Relaxed surfaces of LaNbP2SO12 (Cc)

Miller indices refer to the conventional cell with roughly a = 16.0 Å, b = 9.3 Å, c = 9.4 Å, beta = 125.9°. A slab's termination, or an adsorbate's site, needn't be the most stable one. Unless it was free, the lattice is the bulk crystal's, which may come from another functional.

A (11-1) slab (4 La, 4 Nb, 48 O, 8 P and 4 S atoms), relaxed in r2SCAN with the first 24 atoms held:
68
Lattice="9.0416 0 0 -0.0841 9.2053 0 0 0 28.3052" pbc="T T F"
O 1.916 8.495 12.242
O 4.788 2.009 12.303
O 1.955 2.068 12.285
O 0.322 3.823 12.302
Nb 7.814 5.319 12.26
O 0.196 6.64 12.261
Nb 3.434 0.62 12.401
O 6.563 3.81 12.365
O 6.46 6.651 12.376
O 4.683 8.423 12.43
P 6.329 2.261 12.556
P 4.904 6.863 12.606
O 6.648 1.872 13.97
O 4.585 6.453 14.008
O 3.316 0.749 14.297
O 7.857 5.287 14.332
O 1.109 0.874 15.452
O 0.901 5.596 15.466
P 2.473 0.268 15.553
O 8.819 3.489 15.622
S 8.656 4.927 15.553
O 2.43 7.988 15.596
La 7.853 1.261 15.886
La 3.307 5.847 15.911
O 7.871 5.559 7.95
O 3.428 0.992 8.034
O 3.904 7.96 8.813
O 7.32 3.228 8.879
P 7.126 4.752 8.926
S 4.114 0.213 9.016
O 5.559 0.519 9.122
O 5.619 5.048 9.08
La 3.466 5.695 9.445
La 7.839 1.094 9.466
O 0.638 2.456 10.308
O 1.672 6.917 10.269
O 3.503 0.533 10.39
O 7.73 5.167 10.432
O 8.941 8.639 10.729
O 2.329 4.029 10.935
P 0.912 7.69 11.308
S 1.306 3.114 11.416
O 7.122 1.488 11.548
O 4.153 6.125 11.551
O 7.857 5.475 16.741
O 3.251 0.899 16.8
O 6.204 2.546 16.894
O 5.068 7.188 16.921
O 4.361 4.202 17.28
O 6.787 8.776 17.397
P 5.395 3.305 17.901
O 8.769 1.714 18.033
O 2.413 6.332 18.043
S 5.77 7.906 17.968
Nb 3.266 0.905 18.66
Nb 7.912 5.412 18.689
O 4.671 2.257 18.847
O 6.396 4.164 18.79
O 4.805 8.683 18.805
O 0.096 4.022 18.907
O 6.459 6.908 18.869
O 1.929 2.178 19.026
O 0.18 6.753 18.992
O 2.048 8.612 18.978
P 0.322 2.398 19.218
P 1.797 7.005 19.234
O 8.969 2.161 20.599
O 2.131 6.675 20.613

A (100) slab (4 La, 4 Nb, 48 O, 8 P and 4 S atoms), relaxed in r2SCAN with the first 24 atoms held:
68
Lattice="9.0221 0 0 0 9.3069 0 0 0 28.1899" pbc="T T F"
La 2.238 4.583 12.362
La 6.784 9.236 12.362
O 7.648 2.048 12.649
O 1.374 6.701 12.649
P 7.624 3.541 12.682
P 1.398 8.194 12.682
O 8.987 4.164 12.755
O 0.035 8.818 12.755
O 6.796 4 13.95
O 2.226 8.654 13.95
O 5.386 0.685 14.24
O 3.636 5.339 14.24
S 5.131 1.038 15.626
S 3.891 5.692 15.626
O 5.336 2.505 15.844
O 3.686 7.158 15.844
O 0.917 0.812 15.916
O 3.681 0.772 15.919
O 8.232 2.652 15.932
Nb 6.865 4.021 15.89
O 5.341 5.426 15.919
O 8.105 5.465 15.916
O 0.79 7.305 15.932
Nb 2.157 8.675 15.89
O 7.968 0.883 7.632
O 1.054 5.537 7.632
S 8.326 1.16 8.979
S 0.696 5.814 8.979
O 0.814 0.862 9.183
O 8.208 5.515 9.183
O 8.152 2.681 9.25
O 0.87 7.334 9.25
O 3.538 0.966 9.379
O 5.333 2.829 9.416
O 5.484 5.619 9.379
O 3.689 7.482 9.416
Nb 6.736 4.159 9.575
Nb 2.286 8.812 9.575
O 7.628 0.442 10.023
O 1.394 5.095 10.023
P 4.302 2.001 10.337
P 4.72 6.655 10.337
O 3.285 2.93 10.918
O 5.737 7.584 10.918
O 5.102 1.211 11.312
O 3.921 5.864 11.312
O 6.838 4.147 11.411
O 2.184 8.8 11.411
O 5.978 0.26 16.507
O 3.044 4.914 16.507
P 0.215 1.866 16.889
P 8.807 6.52 16.889
O 1.251 2.809 17.416
O 7.771 7.462 17.416
O 6.607 3.871 17.721
O 2.415 8.524 17.721
O 8.476 1.098 17.917
O 0.547 5.752 17.917
La 2.327 4.487 18.788
La 6.695 9.14 18.788
O 4.502 3.86 19.058
O 4.52 8.513 19.058
P 5.987 3.502 19.206
P 3.036 8.155 19.206
O 6.116 1.979 19.301
O 2.907 6.633 19.301
O 6.762 4.286 20.19
O 2.26 8.939 20.19

A (110) slab (4 La, 4 Nb, 48 O, 8 P and 4 S atoms), relaxed in r2SCAN with the first 30 atoms held:
68
Lattice="9.0416 0 0 4.4172 8.0767 0 0 0 30.094" pbc="T T F"
O 0.644 0.853 12.521
O 9.364 3.256 12.641
S 1.307 2.131 12.683
O 6.563 3.299 12.689
O 7.857 5.759 12.68
O 9.943 6.853 13.11
La 12.349 7.36 13.174
S 8.656 6.523 13.698
O 7.107 1.252 14.046
O 1.955 2.195 14.038
P 6.329 2.527 14.045
O 7.875 7.766 13.99
O 4.788 2.174 14.096
O 8.819 5.72 14.892
O 6.648 3.428 15.202
Nb 3.434 1.423 15.269
O 4.371 7.487 15.26
O 2 0.5 16.241
O 3.316 3.02 16.298
O 6.165 6.075 16.294
P 5.412 7.364 16.333
O 4.767 0.608 16.411
La 7.853 4.6 16.836
O 10.151 4.021 16.888
P 2.473 3.739 17.434
O 3.243 5.098 17.704
O 8.675 6.599 17.719
O 4.697 7.484 17.739
O 10.961 7.582 17.799
P 9.405 7.894 17.766
O 3.894 6.558 7.066
O 8.6 4.866 7.845
O 7.524 0.71 8.609
Nb 12.404 6.86 8.636
O 10.66 3.54 8.677
P 9.717 4.766 8.777
O 10.679 6.022 8.765
La 3.413 2.615 9.599
O 4.019 4.904 9.672
O 5.101 7.018 9.746
O 5.508 1.664 9.793
P 6.955 1.214 9.982
O 9.212 4.751 10.306
O 7.789 2.466 10.4
O 6.44 4.949 10.411
P 5.087 5.685 10.526
O 7.16 0.061 10.94
Nb 7.842 4.104 11.472
O 2.33 2.345 11.638
O 4.652 5.788 11.951
O 2.557 2.869 18.646
O 6.236 4.432 18.704
O 4.601 0.72 18.907
O 8.606 2.281 18.853
Nb 12.38 6.73 18.856
O 8.053 0.202 19.991
O 4.651 5.771 19.963
S 8.73 1.633 20.144
S 5.789 4.705 20.078
O 10.916 5.89 20.062
O 1.104 1.242 20.444
La 3.35 1.911 20.506
O 5.091 3.509 20.61
O 6.789 5.242 20.938
O 8.098 2.274 21.25
P 10.692 5.235 21.41
O 2.223 3.877 21.547
O 9.979 5.969 22.439

A (111) slab (6 La, 6 Nb, 72 O, 12 P and 6 S atoms), relaxed in r2SCAN with the first 40 atoms held:
102
Lattice="9.0416 0 0 -0.1231 12.9616 0 0 0 29.2675" pbc="T T F"
O 0.521 12.261 12.12
O 6.165 5.741 12.248
P 6.329 1.543 12.42
P 0.363 8.074 12.422
O 1.955 1.266 12.603
O 4.697 7.722 12.633
O 1.919 7.837 12.626
O 4.788 1.282 12.663
O 6.648 2.943 12.857
O 0.044 9.462 12.88
O 7.107 0.496 13.147
O 8.675 6.983 13.12
La 7.853 4.837 13.533
La 7.809 11.343 13.551
O 5.402 10.889 13.787
O 1.109 4.39 13.905
O 3.316 3.232 13.991
O 3.243 5.74 13.963
Nb 3.274 7.675 13.954
O 3.334 12.141 13.991
Nb 3.434 1.333 14.054
O 3.316 9.745 14.057
P 2.473 4.47 14.515
S 4.115 10.953 14.458
O 6.841 6.343 15.195
O 8.872 12.635 15.193
O 2 1.128 15.379
O 4.767 1.314 15.457
O 2.023 7.728 15.466
O 4.824 7.666 15.45
O 4.278 10.973 15.897
O 2.514 4.462 16.001
P 0.995 0.184 16.146
S 5.809 6.765 16.126
O 5.145 5.623 16.72
O 1.625 12.063 16.848
P 4.988 1.435 17.022
P 1.789 7.866 17.02
O 0.28 1.083 17.233
O 6.457 7.589 17.203
O 0.097 1.442 7.791
O 6.622 7.805 7.823
O 6.277 1.775 8.484
O 0.478 8.184 8.485
O 1.028 4.386 8.877
O 5.537 10.882 8.861
Nb 8.123 1.351 9.128
Nb 7.625 7.946 9.168
O 7.615 12.374 9.245
O 8.102 5.796 9.326
O 7.75 9.903 9.495
O 4.562 0.323 9.584
P 5.249 1.637 9.641
O 7.991 3.425 9.628
S 8.885 4.608 9.722
O 2.156 6.777 9.675
P 1.482 8.104 9.656
P 6.809 11.106 9.677
O 4.415 2.861 9.899
O 2.325 9.328 9.895
La 2.899 4.712 10.461
La 3.913 11.152 10.452
O 4.466 6.277 10.576
O 2.204 12.914 10.593
O 0.369 1.333 10.806
O 6.415 1.465 10.829
O 6.431 7.792 10.782
O 0.296 7.992 10.833
O 0.325 4.74 11.126
O 6.352 11.238 11.137
S 1.325 0.428 11.536
P 5.463 6.861 11.562
O 7.229 10.741 16.378
O 6.526 1.179 17.091
O 0.26 7.796 17.095
O 4.631 2.838 17.409
O 2.359 9.197 17.43
O 4.193 0.381 17.719
O 2.476 6.719 17.719
P 6.978 10.689 17.837
O 8.371 5.56 18.232
La 3.241 11.181 18.211
La 3.489 4.718 18.275
O 5.581 10.847 18.365
O 8.28 3.218 18.548
Nb 7.743 1.289 18.619
O 7.702 9.576 18.619
O 7.837 11.997 18.559
Nb 8.164 7.691 18.759
S 8.695 4.503 19.196
O 1.055 4.421 19.531
O 1.029 11.279 19.554
O 5.336 4.932 19.677
O 6.514 1.381 19.796
O 0.425 7.722 19.846
S 8.823 11.909 19.926
O 0.069 0.432 19.996
O 6.789 6.929 19.957
O 7.849 4.67 20.44
P 6.318 5.609 20.618
O 8.083 11.322 20.974
O 6.097 5.605 22.05

A (310) slab (6 La, 6 Nb, 72 O, 12 P and 6 S atoms), relaxed in r2SCAN with the first 57 atoms held:
102
Lattice="9.3069 0 0 4.4926 14.9788 0 0 0 30.3" pbc="T T F"
O 10.119 8.863 12.036
O 9.992 4.107 12.437
P 6.509 10.287 12.423
O 3.933 12.632 12.38
Nb 8.675 7.732 12.544
O 7.431 11.464 12.462
O 4.164 0.217 12.638
P 11.162 9.92 12.597
O 8.818 0.154 12.669
O 4 2.709 12.779
S 5.692 6.052 13.049
O 11.194 13.878 13.147
O 7.158 6.33 13.157
O 10.079 6.367 13.223
O 10.402 11.054 13.185
P 12.687 13.87 13.187
La 9.076 12.974 13.258
O 4.913 7.185 13.504
O 2.777 9.205 13.533
S 10.345 4.932 13.58
O 5.748 10.025 13.673
O 2.505 4.84 13.864
O 5.426 4.867 13.934
O 8.587 8.403 14.387
Nb 4.021 3.478 14.562
O 9.567 4.567 14.746
O 13.146 13.665 14.687
O 5.465 2.369 15.117
O 2.652 2.261 15.185
La 4.422 8.867 15.206
O 9.831 12.516 15.554
O 6.541 8.209 15.836
O 0.812 0.712 15.903
O 7.305 0.833 15.862
P 8.033 8.245 15.856
O 3.933 4.481 16.247
P 6.509 2.135 16.29
O 7.431 3.312 16.329
O 5.178 10.935 16.304
Nb 13.167 14.559 16.411
P 1.855 1.768 16.464
O 4.004 6.981 16.536
O 8.657 7.045 16.505
O 8.493 9.536 16.646
S 10.185 12.879 16.916
O 1.887 5.726 17.014
O 11.651 13.157 17.024
O 1.095 2.902 17.052
La 9.076 4.822 17.125
P 3.38 5.719 17.054
O 5.265 13.195 17.09
O 2.777 1.054 17.4
S 5.531 11.759 17.447
O 9.406 14.013 17.371
O 5.748 1.873 17.54
O 6.998 11.667 17.731
O 9.918 11.695 17.801
O 5.027 13.655 7.764
S 4.655 13.702 9.128
O 12.689 12.767 9.393
O 9.167 0.05 9.667
O 5.575 12.954 10.073
O 4.927 1.651 10.66
Nb 4.075 11.616 10.849
O 5.53 10.451 11.166
O 2.451 1.469 11.323
O 11.931 10.425 11.287
La 9.698 1.808 11.415
O 5.418 5.712 11.681
P 3.993 1.471 11.777
O 7.321 8.976 11.965
O 8.525 0.132 18.166
O 3.888 5.454 18.505
Nb 8.507 10.298 18.556
O 4.749 11.383 18.614
O 7.086 9.11 19.061
La 4.453 0.78 19.197
O 9.937 9.231 19.239
P 8.149 0.18 19.782
O 6.628 0.29 19.808
O 5.24 7.589 19.898
O 2.424 7.657 20.027
O 8.331 11.373 20.045
Nb 3.818 6.423 20.125
O 8.209 13.861 20.21
O 8.885 1.355 20.309
O 13.078 13.787 20.289
P 6.47 8.552 20.445
O 11.982 10.128 20.369
P 10.935 9.045 20.49
O 4.047 2.958 20.569
O 2.705 4.959 21.029
La 4.386 11.648 20.994
O 7.43 7.697 21.134
O 5.724 9.686 21.094
P 7.992 12.616 21.071
O 4.986 5.138 21.193
O 6.505 12.463 21.364
S 3.89 4.068 21.509
O 10.266 8.804 21.76
O 8.918 12.507 22.223
O 3.818 3.74 22.88

A (31-2) slab (6 La, 6 Nb, 72 O, 12 P and 6 S atoms), relaxed in r2SCAN with the first 37 atoms held:
102
Lattice="9.2057 0 0 4.5037 14.9755 0 0 0 27.3278" pbc="T T F"
O 3.915 9.803 11.687
O 6.757 9.869 11.73
O 2.603 0.126 11.903
P 11.574 9.945 11.967
O 6.255 12.295 11.967
O 13.382 14.212 12.256
O 7.345 1.067 12.394
La 5.899 3.036 12.374
P 9.533 3.99 12.434
O 11.336 11.446 12.407
O 8.048 3.946 12.461
O 8.545 11.432 12.541
P 6.983 11.17 12.61
O 10.152 5.257 12.931
O 5.38 7.774 12.896
O 5.67 5.4 13.015
O 4.293 1.508 13.136
O 11.182 9.049 13.105
Nb 9.96 12.635 13.086
S 12.475 14.954 13.115
P 3.349 0.342 13.179
O 0.916 2.75 13.226
O 3.574 6.364 13.65
O 8.642 14.008 13.568
O 11.421 14.006 13.615
S 5.013 6.529 13.653
O 6.577 10.855 14.014
O 8.687 0.482 14.33
O 2.3 0.59 14.337
La 10.561 7.139 14.314
O 6.383 2.868 14.623
O 10.09 11.92 14.846
Nb 0.991 1.885 14.956
O 5.528 6.722 15.044
O 2.336 3.045 15.641
O 8.699 2.98 15.597
O 2.686 8.278 15.813
O 6.457 3.305 7.391
O 7.286 6.808 7.797
O 3.367 10.701 7.819
P 9.571 2.009 8.169
O 10.138 3.472 8.154
O 4.3 6.371 8.21
O 2.457 7.947 8.477
La 10.262 9.944 8.547
P 4.569 10.859 8.653
O 1.225 0.957 8.789
O 8.137 1.969 8.802
P 6.935 3.182 8.755
O 8.267 8.925 8.836
O 5.178 12.181 8.849
P 7.736 7.499 8.999
S 3.3 6.891 9.066
O 10.155 14.566 9.061
O 7.907 4.383 9.21
O 9.983 12.149 9.154
O 5.187 9.664 9.281
Nb 9.688 4.932 9.458
O 2.31 5.767 9.457
O 8.049 13.466 9.63
O 8.964 6.686 9.696
S 9.528 13.469 9.719
O 6.097 2.88 9.953
O 6.674 7.594 10.195
O 3.859 7.39 10.384
La 5.862 14.005 10.458
O 10.86 9.696 10.658
O 10.035 3.818 10.92
Nb 5.407 8.648 11.168
O 9.907 13.459 11.186
O 8.426 6.717 15.422
O 7.543 8.898 15.755
P 7.156 3.15 15.881
O 1.793 5.456 15.916
P 9.697 12.412 16.318
S 8.024 7.692 16.435
O 8.21 12.503 16.358
O 6.868 4.512 16.473
O 4.058 4.567 16.5
La 6.373 10.944 16.477
O 10.375 13.777 16.533
O 0.852 0.754 16.605
P 2.527 4.331 16.598
O 5.306 13.296 16.692
O 4.498 9.647 16.932
O 6.839 2.06 16.951
P 3.441 8.559 17.103
Nb 5.434 5.765 17.295
O 9.227 8.004 17.273
O 10.341 11.428 17.302
O 7 7.145 17.356
S 5.376 14.502 17.517
O 4.16 7.253 17.573
La 6.597 0.238 18.03
O 2.074 3.986 17.971
O 7.936 10.283 18.061
O 11.607 8.991 18.154
Nb 9.692 9.795 18.346
O 13.263 14.617 18.263
O 6.487 14.578 18.408
O 5.513 5.168 18.874
O 9.793 9.972 20.046

A (31-1) slab (6 La, 6 Nb, 72 O, 12 P and 6 S atoms), relaxed in r2SCAN with the first 52 atoms held:
102
Lattice="9.2057 0 0 0.4462 12.9545 0 0 0 30.9164" pbc="T T F"
O 9.112 12.597 12.181
O 1.705 4.394 12.348
O 1.845 10.993 12.263
O 4.687 11.005 12.34
O 4.484 4.437 12.367
P 9.504 11.186 12.51
O 0.17 2.422 12.632
S 5.538 3.582 13.013
O 3.298 7.612 13.194
P 0.915 3.486 13.369
O 8.021 7.627 13.36
O 4.911 2.467 13.693
P 4.913 11.249 13.892
O 6.253 4.469 13.984
O 9.072 4.429 14.085
O 9.266 10.948 14.056
O 6.475 11.076 14.1
O 4.506 12.654 14.202
O 1.859 2.952 14.406
O 5.925 7.794 14.501
O 4.185 10.19 14.639
S 7.364 7.726 14.652
O 7.879 8.905 15.417
Nb 7.89 11.059 15.421
O 7.573 0.001 15.52
La 3.466 1.614 15.468
Nb 7.763 4.441 15.52
O 7.731 6.512 15.459
La 3.706 8.067 15.485
O 7.688 2.507 15.569
O 5.614 1.307 16.328
O 3.95 3.722 16.269
P 7.1 1.264 16.356
O 2.106 9.638 16.497
O 4.327 6.161 16.702
O 6.266 4.557 16.783
O 9.108 4.569 16.861
O 6.572 10.913 16.869
O 9.351 10.956 16.887
P 4.719 4.751 17.03
O 5.037 8.941 17.153
S 1.199 10.101 17.533
O 7.719 1.176 17.715
O 3.236 1.192 17.88
P 5.783 10.005 17.889
O 0.573 8.986 18.213
P 9.334 4.813 18.413
O 1.915 10.988 18.504
O 4.482 4.512 18.576
O 1.69 4.64 18.621
O 4.733 10.948 18.605
O 8.928 6.219 18.723
O 9.257 4.719 7.625
O 4.686 8.181 8.47
O 3.278 1.235 8.641
P 9.15 4.727 9.074
O 6.985 9.288 9.055
P 5.568 8.858 9.428
O 1.601 4.489 9.665
O 8.503 3.497 9.756
O 8.756 5.977 9.837
O 4.712 10.351 9.762
S 2.626 1.206 9.9
O 1.163 1.272 9.884
O 3.406 12.861 10.649
O 3.137 2.383 10.773
La 8.119 8.045 10.807
O 5.742 8.219 10.828
La 8.185 1.621 10.883
Nb 2.876 4.493 10.916
O 3.144 6.361 11.02
Nb 3.45 10.809 11.001
O 3.036 8.928 11.068
O 8.73 10.156 11.742
O 1.122 7.553 11.838
P 2.606 7.639 11.851
O 6.473 3.095 12.001
O 1.045 1.11 18.911
O 6.74 9.459 18.928
S 2.475 1.192 19.124
O 8.652 3.746 19.224
O 2.756 2.452 19.911
Nb 3.206 4.498 19.87
Nb 3.237 10.875 19.924
O 2.94 0.028 19.955
La 7.97 1.611 19.985
La 8.416 8.248 20.047
O 3.319 8.967 20.092
O 5.472 1.835 20.247
O 3.16 6.325 20.325
O 1.305 7.78 21.024
O 8.825 10.225 21.008
O 9.187 12.691 21.042
P 2.808 7.748 21.084
O 4.489 3.913 21.177
O 1.932 11.09 21.179
S 5.374 2.598 21.52
P 9.547 11.372 21.745
O 6.723 3.106 21.795
O 3.592 7.826 22.31
O 4.682 1.945 22.573
O 9.588 11.343 23.2

A (010) slab (6 La, 6 Nb, 72 O, 12 P and 6 S atoms), relaxed in r2SCAN with the first 52 atoms held:
102
Lattice="9.3069 0 0 -0.3217 12.8403 0 0 0 30.8333" pbc="T T F"
O 0.651 10.014 12.244
O 5.339 1.918 12.286
O 7.158 3.521 12.337
O 0.772 3.597 12.331
O 7.144 10.03 12.371
S 5.692 3.304 12.541
O 5.587 11.991 12.592
P 1.694 10.974 12.958
O 8.657 6.853 13.126
O 4.004 6.853 13.196
P 6.348 10.974 13.364
O 0.934 11.991 13.73
S 1.038 3.304 13.781
O 0.685 1.918 14.036
O 2.505 3.521 13.986
O 5.426 3.597 13.991
O 2.491 10.03 13.951
O 5.305 10.014 14.078
O 7.27 11.513 14.411
O 1.887 6.747 14.535
O 0.26 4.201 14.61
P 3.38 6.78 14.559
O 3.933 5.52 15.332
Nb 3.86 9.988 15.318
La 9.236 0.04 15.434
O 4 1.628 15.446
La 9.076 6.46 15.399
O 3.839 8.048 15.387
Nb 4.021 3.568 15.515
O 3.772 11.941 15.502
O 0.099 10.621 16.223
O 2.048 0.327 16.299
P 3.541 0.36 16.274
O 7.431 5.093 16.422
O 5.465 3.594 16.755
O 0.524 8.338 16.797
O 2.344 9.941 16.848
O 5.265 10.017 16.842
O 2.652 3.609 16.882
O 1.095 5.571 17.103
S 0.878 9.724 17.052
P 6.509 4.554 17.469
O 4.164 0.432 17.637
O 8.818 0.432 17.707
P 1.855 4.554 17.875
O 5.748 5.571 18.242
S 5.531 9.724 18.292
O 7.305 3.609 18.462
O 5.178 8.338 18.547
O 6.998 9.941 18.497
O 0.611 10.017 18.502
O 0.812 3.594 18.59
O 5.651 9.791 7.664
O 1.08 6.016 8.161
O 8.982 0.297 8.526
S 5.605 9.69 9.074
O 3.302 5.043 9.163
P 1.866 5.549 9.301
O 5.213 8.388 9.62
O 7.062 9.968 9.63
O 0.941 4.074 9.747
O 4.78 10.734 9.742
P 8.291 0.362 9.808
O 6.772 0.332 9.911
O 8.65 1.796 10.536
O 1.887 6.36 10.61
Nb 8.889 3.675 10.842
O 8.498 11.988 10.766
La 4.402 12.766 10.839
La 4.274 6.458 10.879
O 8.405 5.533 10.972
O 8.518 8.098 10.961
Nb 8.411 10.035 11.019
O 4.916 4.207 11.702
P 7.983 6.841 11.77
O 6.491 6.874 11.769
O 2.653 11.54 11.937
O 2.814 5.12 18.897
P 8.144 0.421 19.063
O 6.652 0.454 19.064
O 4.755 10.627 19.131
Nb 8.572 3.615 19.814
O 8.679 1.678 19.872
O 8.244 11.954 19.861
La 4.435 0.038 19.955
La 4.562 6.346 19.994
Nb 8.728 10.095 19.991
O 8.659 5.568 20.068
O 1.726 12.78 20.223
O 8.489 8.217 20.297
O 6.611 6.752 20.923
P 8.13 6.782 21.025
O 4.941 4.314 21.091
O 0.78 10.494 21.086
O 5.374 1.968 21.213
O 7.222 3.548 21.204
P 1.706 11.969 21.532
O 3.141 11.463 21.67
S 5.766 3.27 21.759
O 8.821 6.717 22.307
O 0.919 12.436 22.672
O 5.812 3.37 23.169

A (001) slab (8 La, 8 Nb, 96 O, 16 P and 8 S atoms), relaxed in r2SCAN with the first 54 atoms held:
136
Lattice="9.0416 0 0 -0.039 15.638 0 0 0 29.745" pbc="T T F"
O 6.507 3.131 12.001
O 1.966 10.95 12.001
O 2.385 6.401 12.728
O 6.886 14.22 12.728
O 5.544 1.056 12.767
O 8.649 6.49 12.801
O 1.004 8.875 12.767
O 4.109 14.309 12.801
P 3.1 5.034 13.078
P 7.093 6.562 13.106
P 7.601 12.853 13.078
P 2.552 14.381 13.106
S 6.343 2.269 13.153
S 1.803 10.088 13.153
O 2.059 4.061 13.548
O 6.56 11.88 13.548
O 2.272 0.134 13.552
O 6.774 7.953 13.552
O 7.63 1.822 13.658
O 3.09 9.641 13.658
La 0.995 2.05 14.116
La 5.496 9.869 14.116
O 5.562 2.954 14.23
O 1.022 10.774 14.23
O 4.105 5.347 14.254
O 6.872 5.543 14.3
O 8.606 13.166 14.254
O 2.332 13.362 14.3
Nb 5.539 4.733 15.445
Nb 0.999 12.552 15.445
O 0.118 0.589 15.712
O 0.17 3.522 15.687
O 4.619 8.408 15.712
O 4.671 11.341 15.687
O 2.749 1.951 15.813
O 7.25 9.77 15.813
O 6.893 3.874 16.541
O 2.352 11.693 16.541
O 4.06 3.825 16.58
O 5.421 6.231 16.614
O 8.562 11.644 16.58
O 0.881 14.05 16.614
P 8.434 3.942 16.891
P 4.578 7.541 16.918
P 3.894 11.761 16.891
P 0.038 15.36 16.918
S 3.412 2.525 16.966
S 7.914 10.344 16.966
O 8.753 5.331 17.361
O 3.214 7.118 17.365
O 4.212 13.15 17.361
O 7.716 14.937 17.365
O 4.445 1.637 17.471
O 8.946 9.456 17.471
O 4.887 0.349 7.946
O 0.346 8.168 7.946
O 8.576 0.959 8.641
O 0.945 3.816 8.644
O 4.036 8.778 8.641
O 5.446 11.635 8.644
O 2.762 1.347 8.94
O 7.263 9.166 8.94
P 4.396 1.119 9.082
P 8.897 8.938 9.082
Nb 1.111 1.987 9.411
O 4.904 2.515 9.37
O 4.062 6.451 9.395
Nb 5.612 9.806 9.411
O 0.364 10.334 9.37
O 8.563 14.27 9.395
O 7.863 4.751 9.662
O 3.323 12.57 9.662
S 3.831 7.808 9.82
S 8.333 15.627 9.82
P 0.259 4.461 9.91
P 4.76 12.28 9.91
La 5.553 4.563 10.316
La 1.012 12.382 10.316
O 7.066 0.222 10.416
O 4.4 0.303 10.445
O 2.526 8.041 10.416
O 8.902 8.122 10.445
O 1.058 5.641 10.454
O 5.559 13.46 10.454
O 0.42 0.503 10.734
O 4.921 8.322 10.734
O 0.498 3.208 10.864
O 5 11.027 10.864
Nb 0.953 7.178 11.723
Nb 5.455 14.997 11.723
O 3.825 4.586 11.828
O 8.326 12.405 11.828
O 6.399 6.088 11.864
O 1.859 13.907 11.864
O 2.409 2.854 17.996
O 6.91 10.673 17.996
O 0.846 0.406 18.088
O 8.666 2.934 18.053
O 5.347 8.225 18.088
O 4.126 10.753 18.053
La 0.932 7.246 18.329
La 5.433 15.065 18.329
Nb 0.905 1.971 19.272
Nb 5.407 9.79 19.272
O 6.214 1.029 19.841
O 1.674 8.848 19.841
O 3.841 4.225 19.915
O 8.307 7 19.905
O 8.342 12.044 19.915
O 3.767 14.819 19.905
O 2.101 5.903 19.963
O 6.603 13.722 19.963
O 2.165 0.992 20.278
O 1.476 3.638 20.336
O 6.666 8.811 20.278
O 5.977 11.457 20.336
O 8.537 1.641 20.409
O 3.997 9.46 20.409
S 2.557 4.656 20.544
S 7.059 12.475 20.544
P 7.048 1.445 21.036
P 7.436 7.606 20.994
P 2.508 9.264 21.036
P 2.895 15.425 20.994
O 6.325 6.578 21.357
O 1.785 14.397 21.357
O 6.662 2.884 21.469
O 2.122 10.703 21.469
La 5.335 4.635 21.739
La 0.795 12.454 21.739
O 2.851 4.768 21.985
O 7.352 12.587 21.985
O 3.659 0.314 22.182
O 7.159 0.481 22.158
O 8.16 8.133 22.182
O 2.618 8.3 22.158

A (20-1) slab (4 La, 4 Nb, 48 O, 8 P and 4 S atoms), relaxed in r2SCAN with the first 27 atoms held:
68
Lattice="9.0221 0 0 -4.5111 8.0247 0 0 0 30.4719" pbc="T T F"
O 3.261 2.825 12.644
Nb -2.354 4.791 12.724
O 0.875 6.901 12.788
O 7.648 0.967 12.924
O 6.852 3.176 13.825
O 1.449 4.819 13.818
O -0.83 5.611 13.865
O 5.428 5.636 13.895
S 0.62 6.004 13.902
P 7.624 1.836 14.138
O -0.035 2.152 14.68
La 2.238 2.718 14.78
O 0.825 6.71 15.206
O 6.796 1.098 15.266
O 3.942 4.225 15.307
P 4.714 5.495 15.305
O 3.721 6.728 15.376
O 5.761 5.616 16.367
Nb 2.354 7.583 16.447
O 3.636 1.668 16.511
O 1.374 3.759 16.647
O 2.17 5.968 17.548
O -1.449 7.611 17.541
O 5.341 0.378 17.588
O 8.105 0.404 17.618
S 3.891 0.772 17.625
P 1.398 4.628 17.861
O -0.052 7.199 6.567
O 1.484 2.418 7.919
P 0.145 7.782 7.875
O 3.789 0.874 8.391
O 1.227 7.414 8.831
O -3.196 5.781 9.132
Nb 2.241 1.865 9.313
O -0.448 4.3 9.299
O 1.672 0.128 9.968
O 7.582 2.196 10.082
O 3.525 3.136 10.16
S -0.501 3.306 10.309
P -3.378 6.715 10.26
O 0.849 2.691 10.614
O 4.231 6.87 10.804
La 6.751 0.048 10.922
O 4.92 1.443 11.362
P 4.24 2.781 11.489
O -2.467 6.255 11.515
O -0.869 3.943 11.658
O 5.312 3.905 11.726
O -0.006 4.906 18.395
La -2.257 5.573 18.447
P -0.139 0.358 18.971
O 3.721 1.389 19.05
O 0.849 1.572 18.984
O 2.223 3.99 19.033
O -3.916 7.088 19.117
O 7.853 0.619 20.071
O -0.965 6.983 20.149
Nb 1.739 2.685 20.368
O 5.65 3.884 20.357
P 3.758 0.371 20.51
O 5.051 0.778 21.151
O 2.539 1.035 21.175
O 0.268 3.009 21.31
O 3.404 3.569 21.333
La 6.974 2.096 21.476
S 4.733 4.224 21.556
O 4.613 5.627 21.756
O 5.395 3.497 22.68
